Relaxed structures from a DFT study of interstitial As in YAl3N4 (Cm)

They can include metastable forms and reference structures, such as a clean host or a free molecule. Learned potentials proposed many of the starting structures, and made any amorphous part.

A periodic cell (Al27AsN36Y9, net moment 1 μB), relaxed in DD-RSH-CAM:
73
Lattice="0 -9.8123 0 9.1326 0 5.0285 -8.6343 -4.9061 5.0669" pbc="T T T"
Y 0.103 -6.531 0.058
N -0.109 -4.803 1.308
N 0.062 -8.228 1.38
N 0.107 -1.647 1.419
N 2.771 -0.12 1.548
As 3.352 -6.969 1.848
Al 1.614 -4.758 2.009
Al 1.813 -1.711 2.157
Al 1.601 -8.554 2.303
Al -1.381 -8.212 2.538
Al -1.439 -4.888 2.533
Al -1.383 -1.668 2.526
N -1.315 -9.85 3.54
N -1.252 -6.557 3.469
N 4.949 -4.888 3.525
N 4.74 -1.67 3.483
N 4.97 -8.269 3.564
N -1.343 -3.286 3.563
N -4.739 -13.03 3.91
N -4.629 -9.786 3.851
N -4.644 -6.535 3.95
N 1.215 -4.94 3.888
N 7.207 -6.568 4.012
N 1.224 -1.688 4.024
Al -5.66 -11.345 4.124
N 1.14 -8.299 4.08
Al -5.521 -8.191 4.437
Al -5.534 -4.91 4.43
Al 0.346 -6.583 4.478
Al 0.319 -3.328 4.508
Al 6.348 -1.655 4.503
Al 0.293 -9.885 4.583
Al 6.464 -8.305 4.653
Al 6.452 -4.82 4.655
Y 3.224 -8.157 4.888
Y 3.219 -4.945 4.868
Y -2.813 -9.898 5.149
Y -2.734 -6.557 5.062
Y -8.561 -4.952 5.088
Y 3.188 -1.65 5.051
Y -2.862 -13.035 5.192
N -6.377 -10.935 5.804
N 3.386 -9.753 6.289
N 3.35 -6.55 6.281
N 3.376 -3.361 6.283
N -2.122 -11.467 6.413
N -2.564 -8.203 6.386
N -2.553 -4.929 6.411
N 0.169 -9.76 6.538
N 0.098 -6.563 6.513
N 0.199 -3.402 6.499
N 6.008 -1.652 6.502
N -5.843 -8.174 6.588
N 6.057 -8.184 6.559
N 5.996 -4.91 6.573
Al -0.466 -11.485 7.149
Al 5.075 -9.786 7.078
Al -0.858 -8.192 7.137
Al 5.025 -6.546 7.108
Al -0.837 -4.942 7.148
Al 5.032 -3.293 7.11
Al 1.89 -9.729 7.383
Al 1.897 -6.558 7.433
Al 1.909 -3.377 7.399
Al -3.976 -8.199 7.566
Al -3.96 -4.949 7.591
Al -3.046 -11.473 7.963
N 1.81 -11.46 8.201
N 2.025 -8.168 8.451
N 2.01 -4.951 8.462
N -1.37 -8.145 9.029
N -1.327 -4.982 9.058
Y 0.53 -8.11 10.059

A periodic cell (Al27AsN36Y9, charge -1), relaxed in DD-RSH-CAM:
73
Lattice="0 -9.8123 0 9.1326 0 5.0285 -8.6343 -4.9061 5.0669" pbc="T T T"
N 0.165 -8.123 1.122
N 0.155 -1.689 1.152
N 0.173 -4.841 1.258
Al 2 -8.209 1.738
Al 2.062 -4.937 1.79
Al 1.987 -1.626 1.769
Al -1.474 -8.185 2.14
Al -1.556 -4.921 2.183
Al -1.498 -1.654 2.154
Al 4.526 -3.231 2.526
N -1.327 -9.832 3.037
N -1.308 -6.553 3.122
Al 0.459 -3.363 3.115
N -1.343 -3.296 3.132
Al 0.486 -6.588 3.306
N 4.571 -8.142 3.442
N 1.363 -8.2 3.48
N 4.524 -4.897 3.467
N 1.296 -1.747 3.516
N 4.488 -1.59 3.521
Al 0.426 -9.891 3.594
N 1.336 -4.963 3.586
N -4.375 -9.788 4.048
N -4.395 -6.526 4.029
N -4.415 -3.258 4.016
N 6.888 -9.772 4.223
N 6.936 -6.497 4.211
N 6.865 -3.233 4.23
Al -5.276 -11.427 4.506
Al -5.278 -8.162 4.539
Al -5.301 -4.899 4.505
Al 6.093 -8.136 4.594
Al 6.069 -4.881 4.582
Al 6.05 -1.592 4.623
Y 2.89 -11.398 5.089
Y -2.381 -9.732 5.081
Y 3.022 -8.196 5.085
Y -2.436 -6.531 5.064
Y 2.992 -4.895 5.064
Y -2.463 -3.242 5.051
As 0.424 -9.028 5.822
N -5.683 -11.459 6.408
N -2.51 -11.398 6.425
N 3.412 -9.818 6.437
N -5.718 -8.179 6.449
N 3.237 -6.531 6.4
N -5.688 -4.92 6.412
N -2.511 -4.885 6.437
N 3.232 -3.239 6.386
N 5.863 -11.459 6.535
N -2.641 -8.107 6.496
N 5.866 -8.136 6.518
N 5.807 -4.9 6.513
Al 4.954 -3.245 7.14
Al 5.078 -9.802 7.178
Al 4.957 -6.54 7.154
N 0.043 -13.041 7.485
Al -1.024 -11.46 7.522
Al -4.034 -11.431 7.537
Al -1.128 -8.006 7.547
Al -1.011 -4.849 7.539
N 0.014 -9.78 7.606
Al -4.034 -4.886 7.56
Al 1.941 -13.063 7.726
Al 2.115 -9.769 7.745
N 0.019 -6.46 7.672
Al 1.928 -6.525 7.722
N 2.265 -11.415 8.627
N 2.276 -8.149 8.649
N 2.251 -4.88 8.628
Y 0.431 -8.179 9.818
Y 0.474 -11.391 9.876
Y 0.436 -4.923 9.867

A periodic cell (Al27AsN36Y9, charge -3), relaxed in DD-RSH-CAM:
73
Lattice="0 -9.8123 0 9.1326 0 5.0285 -8.6343 -4.9061 5.0669" pbc="T T T"
N 0.267 -4.945 1.398
N 0.273 -1.602 1.4
N 0.039 -8.178 1.487
Al 1.653 -8.18 2.498
Al -1.286 -4.909 2.494
Al 1.748 -4.899 2.529
N 2.788 -3.274 2.458
Al -1.282 -1.64 2.495
Al 1.753 -1.648 2.536
Al -1.4 -8.179 2.571
Al 4.694 -9.794 2.696
Al 4.694 -6.565 2.696
Al 4.694 -3.273 2.713
N 2.788 -9.892 2.84
N 2.787 -6.466 2.826
N -4.364 -3.278 3.305
N -1.39 -9.847 3.532
N -1.394 -6.513 3.536
N -1.297 -3.273 3.452
N -4.591 -9.829 3.619
N 5.049 -8.18 3.615
N -4.604 -6.541 3.606
N 5.037 -4.908 3.587
N 5.035 -1.638 3.59
Al -5.421 -11.568 3.666
Al -5.422 -4.799 3.661
N 0.997 -11.462 4.274
N 0.942 -8.177 4.263
N 0.992 -4.895 4.268
Al 6.624 -4.935 4.478
Al 6.624 -1.608 4.478
Al 0.174 -9.827 4.634
Al 6.607 -8.178 4.553
Al 0.171 -6.529 4.637
Al 0.196 -3.272 4.629
Y 3.17 -8.175 4.74
Y 3.197 -4.988 4.822
Y 3.207 -1.54 4.836
Y -2.896 -13.088 5.071
Y -8.235 -11.519 5.101
Y -2.943 -9.828 5.112
Y -8.313 -8.18 5.101
Y -2.956 -6.534 5.107
Y -8.235 -4.84 5.104
As -5.658 -13.094 5.619
N 3.397 -3.27 6.088
N 3.42 -9.701 6.298
N 3.415 -6.636 6.276
N -2.613 -11.453 6.443
N -2.643 -8.177 6.43
N -2.613 -4.911 6.442
N 6.234 -4.93 6.35
N 6.237 -1.617 6.351
N -0.053 -13.085 6.541
N 6.121 -8.179 6.483
N -0.063 -9.814 6.559
N -0.058 -6.541 6.561
Al 5.25 -3.274 6.638
Al 5.253 -9.876 6.866
Al 5.24 -6.484 6.856
Al 1.79 -3.274 7.15
Al -0.896 -11.466 7.189
Al 1.732 -9.829 7.229
Al -0.912 -8.175 7.174
Al 1.739 -6.53 7.228
Al -0.895 -4.891 7.189
N 1.955 -11.456 8.089
Al 3.711 -8.193 8.108
N 1.952 -4.902 8.091
N 1.904 -8.18 8.189
N -1.109 -11.467 9.09
N -1.133 -8.176 9.078
N -1.109 -4.887 9.09
